Relaxed structures: R-3m Ba2NF(0001) on P63/mmc MoTe2(0001)

6 cells of Ba2NF(0001) on 8 of MoTe2(0001), with [1-100] along [11-20]; the film is strained by +3.0% and +3.0% in the plane and −3.5% along its normal. The learned potential PET-MAD placed the film on the substrate, for up to three pairs of terminations. DFT then relaxed up to 6 Å on each side of the interface, with the rest of the substrate held and the rest of the film rigid, and the same atoms of each slab alone.

The strained slab of R-3m Ba2NF(0001) alone (48 Ba, 24 F and 24 N atoms), relaxed in r2SCAN+rVV10:
96
Lattice="7.0916 0 0 0 12.2831 0 0 0 38.4" pbc="T T F"
F 3.99 0.842 6.912
F 3.99 4.937 6.912
F 3.99 9.031 6.912
Ba 5.095 2.89 8.095
Ba 5.098 6.984 8.096
Ba 5.097 11.078 8.095
Ba 1.738 0.84 8.226
Ba 1.738 4.935 8.227
Ba 1.739 9.028 8.227
N 2.841 2.892 9.562
N 2.841 6.987 9.565
N 2.841 11.081 9.563
N 6.371 0.841 9.771
N 6.372 4.937 9.771
N 6.371 9.03 9.77
Ba 4.078 0.839 11.12
Ba 0.435 2.888 11.128
Ba 4.079 4.935 11.119
Ba 0.436 6.982 11.129
Ba 4.079 9.029 11.12
Ba 0.436 11.077 11.128
F 1.659 0.841 12.853
F 5.204 2.889 12.853
F 1.659 4.936 12.853
F 5.204 6.983 12.853
F 1.659 9.03 12.853
F 5.204 11.077 12.853
Ba 6.385 0.84 14.562
Ba 2.839 2.887 14.562
Ba 6.385 4.935 14.562
Ba 2.839 6.982 14.562
Ba 6.385 9.029 14.562
Ba 2.839 11.076 14.562
N 4.024 0.839 16.025
N 0.479 2.886 16.025
N 4.024 4.934 16.025
N 0.479 6.981 16.025
N 4.024 9.028 16.025
N 0.479 11.075 16.025
Ba 1.658 0.842 17.492
Ba 5.204 2.889 17.492
Ba 1.658 4.936 17.492
Ba 5.204 6.983 17.492
Ba 1.658 9.03 17.492
Ba 5.204 11.078 17.492
F 6.386 0.841 19.196
F 2.84 2.889 19.196
F 6.386 4.936 19.196
F 2.84 6.983 19.196
F 6.386 9.03 19.196
F 2.84 11.077 19.196
Ba 4.021 0.84 20.905
Ba 0.475 2.887 20.905
Ba 4.021 4.935 20.905
Ba 0.475 6.982 20.905
Ba 4.021 9.029 20.905
Ba 0.475 11.076 20.905
N 1.661 0.839 22.368
N 5.206 2.886 22.368
N 1.661 4.934 22.368
N 5.206 6.981 22.368
N 1.661 9.028 22.368
N 5.206 11.075 22.368
Ba 6.386 0.842 23.835
Ba 2.84 2.889 23.835
Ba 6.386 4.936 23.835
Ba 2.84 6.983 23.835
Ba 6.386 9.03 23.835
Ba 2.84 11.078 23.835
F 4.022 0.841 25.539
F 0.477 2.889 25.539
F 4.022 4.936 25.539
F 0.477 6.983 25.539
F 4.022 9.03 25.539
F 0.477 11.077 25.539
Ba 1.703 0.843 27.375
Ba 5.147 2.893 27.394
Ba 1.703 4.938 27.375
Ba 5.147 6.987 27.394
Ba 1.703 9.032 27.375
Ba 5.147 11.081 27.394
N 2.841 2.883 28.708
N 2.841 6.977 28.708
N 2.841 11.072 28.708
N 6.386 0.845 28.938
N 6.386 4.939 28.938
N 6.386 9.034 28.938
Ba 0.407 2.888 30.288
Ba 0.407 6.982 30.288
Ba 0.407 11.077 30.288
Ba 4.147 0.844 30.421
Ba 4.147 4.938 30.421
Ba 4.147 9.033 30.421
F 5.236 2.893 31.602
F 5.236 6.987 31.602
F 5.236 11.081 31.602
